Relaxed structures from a DFT study of interstitial O in amorphous InGaZnO4 of low density (5.53 g/cm³)

They can include metastable forms and reference structures, such as a clean host or a free molecule. Learned potentials proposed many of the starting structures, and made any amorphous part.

A periodic cell (Ga24In24O97Zn24, charge -2), relaxed in HSE06:
169
Lattice="13.1425 0 0 0 13.1425 0 0 0 13.1425" pbc="T T T"
O 3.714 0.096 0.117
Zn 5.373 4.418 0.072
Zn 9.923 7.132 0.167
O 5.431 10.752 0.225
Zn 7.517 2.102 0.265
O 11.804 7.293 0.341
O 11.261 0.966 0.408
O 3.577 5.182 0.563
O 11.321 4.086 0.868
Ga 8.396 9.613 0.948
Ga 6.61 12.099 0.889
Zn 2.362 3.68 1.211
In 12.721 5.574 1.222
O 4.07 7.923 1.179
In 11.741 9.879 1.167
Ga 2.197 8.407 1.337
O 7.013 8.391 1.256
O 2.797 10.198 1.336
O 0.901 13.018 1.287
Ga 5.334 9.279 1.4
O 8.101 11.288 1.415
O 6.18 5.472 1.477
Ga 12.299 0.327 1.739
O 9.048 6.215 1.724
O 9.967 9.011 1.726
In 9.432 4.147 1.785
Zn 3.963 0.725 1.923
Ga 4.507 6.237 1.916
O 8.096 2.455 2.099
O 5.919 0.086 2.236
O 3.731 2.585 2.158
O 0.368 9.426 2.191
O 11.75 11.736 2.203
Ga 7.234 6.793 2.328
In 1.588 11.403 2.418
O 0.983 4.345 2.462
O 1.602 7.163 2.728
O 11.994 6.737 2.989
O 5.625 10.142 2.987
O 12.277 1.607 3.088
O 3.638 5.298 3.344
O 5.497 7.112 3.341
In 10.076 7.67 3.287
O 3.306 12.592 3.365
Ga 0.128 8.057 3.467
In 6.957 1.704 3.572
Ga 3.971 3.481 3.699
O 10.26 3.991 3.698
Ga 1.637 5.477 3.878
O 8.125 7.346 3.877
In 5.282 11.928 3.873
In 10.517 1.995 4.202
In 0.306 2.879 4.219
O 11.209 9.438 4.183
O 0.784 11.788 4.231
In 11.896 11.376 4.328
O 5.623 3.172 4.373
Zn 5.865 8.827 4.357
Zn 11.458 5.337 4.496
O 2.396 3.335 4.704
Ga 4.122 6.686 4.771
O 6.107 0.402 4.902
O 0.09 4.817 4.881
O 10.859 13.079 4.903
O 8.633 1.612 5.008
O 3.946 8.516 4.997
In 2.316 12.912 5.212
O 10.471 6.835 5.278
O 0.248 8.223 5.276
O 2.417 6.221 5.378
Zn 8.523 6.605 5.632
O 0.957 1.305 5.779
O 5.151 11.082 5.771
O 11.725 2.472 5.863
O 7.953 11.547 5.906
Zn 9.144 12.957 5.879
Zn 6.1 4.308 5.97
O 5.219 5.949 6.029
In 11.496 8.526 6.045
O 6.818 8.68 5.957
O 3.631 1.297 6.099
Ga 5.429 1.356 6.312
O 8.023 4.824 6.322
Ga 2.321 2.532 6.386
Zn 8.39 2.877 6.466
Zn 1.533 7.434 6.521
In 3.679 9.819 6.521
O 12.365 11.481 6.634
In 12.139 0.49 6.662
Zn 8.194 9.736 6.688
O 2.62 11.613 6.7
Ga 6.438 11.719 6.907
O 6.468 2.673 6.977
O 10.014 9.548 7.213
In 6.111 7.324 7.305
Zn 0.947 10.935 7.414
O 8.401 7.294 7.51
O 1.892 9.167 7.492
Zn 11.608 3.269 7.635
O 10.12 13.054 7.643
O 5.679 0.08 7.665
O 2.271 3.354 7.946
O 9.609 3.088 7.984
O 11.757 7.853 7.999
Zn 10.84 11.183 8.007
O 4.633 8.612 8.099
O 6.994 10.653 8.308
In 8.237 5.155 8.409
O 1.417 6.766 8.418
O 12.27 1.429 8.541
Ga 9.902 7.898 8.455
O 12.492 4.58 8.635
Zn 1.292 4.85 8.734
O 6.32 5.939 8.791
In 9.628 1.346 9.094
O 1.083 11.912 9.089
O 9.906 6.103 9.19
Ga 13.116 7.649 9.169
Ga 5.93 0.831 9.31
In 2.737 8.554 9.359
O 5.063 2.485 9.6
Zn 3.103 2.755 9.627
In 5.679 9.818 9.553
O 7.688 0.723 9.734
O 11.437 10.761 9.765
Ga 11.429 5.355 9.895
O 3.772 10.357 9.943
In 2.947 12.285 9.896
Ga 0.138 1.138 10.025
O 9.442 8.81 9.997
O 7.78 3.975 10.186
O 0.791 8.957 10.214
O 2.028 1.163 10.263
Zn 5.413 6.652 10.355
O 2.201 4.333 10.527
O 4.838 13.019 10.457
O 12.441 6.716 10.584
O 3.583 7.216 10.637
Ga 6.038 3.609 10.664
O 6.495 8.324 10.702
In 0.174 10.946 10.723
O 10.025 1.276 11.097
O 12.791 2.603 11.134
O 10.591 4.308 11.103
Ga 10.313 10.111 11.125
Ga 8.216 8.034 11.155
O 5.291 5.073 11.4
O 12.908 12.999 11.364
Zn 8.35 13.067 11.377
Ga 8.849 4.665 11.515
O 9.621 11.697 11.738
Ga 1.042 3.573 11.756
O 2.07 11.631 11.773
O 8.649 6.43 11.933
Zn 11.058 12.938 11.996
In 2.622 6.109 12.051
Zn 12.973 7.928 12.065
Zn 5.115 0.855 12.15
O 11.97 9.924 12.243
O 5.894 2.68 12.38
In 11.04 2.73 12.405
O 9.076 9.068 12.441
In 1.657 0.442 12.556
O 7.003 0.261 12.754
O 0.854 5.095 12.758
O 1.858 2.448 12.943
O 8.832 3.482 12.938
O 1.593 7.788 12.885
Zn 3.575 11.207 12.939
